Relaxed surfaces of SnAl2S4 (I422)

Miller indices refer to the conventional cell with roughly a = 7.2 Å, c = 6.0 Å. A slab's termination, or an adsorbate's site, needn't be the most stable one. Unless it was free, the lattice is the bulk crystal's, which may come from another functional.

A (110) slab (6 Al, 12 S and 3 Sn atoms), relaxed in r2SCAN with the first 9 atoms held:
21
Lattice="5.9012 0 0 -2.9506 5.182 0 0 0 28.9474" pbc="T T F"
S -1.475 2.591 11.443
Sn 2.951 0 12.322
S 1.475 2.591 13.201
S 4.426 0.879 14.913
Al 0 2.591 14.913
Al 2.951 2.591 14.913
S -1.475 4.303 14.913
S 1.475 2.591 16.625
Sn 0 0 17.504
Sn 0 0 7.589
S -1.475 2.591 7.948
S 1.444 0.888 9.632
S 1.506 4.294 9.632
Al -0.044 2.599 9.718
Al 2.995 2.583 9.718
S -1.475 2.591 18.145
S 1.377 0.887 19.807
S 1.573 4.295 19.807
Al 2.97 2.493 19.908
Al -0.019 2.69 19.908
S -1.475 2.591 21.582
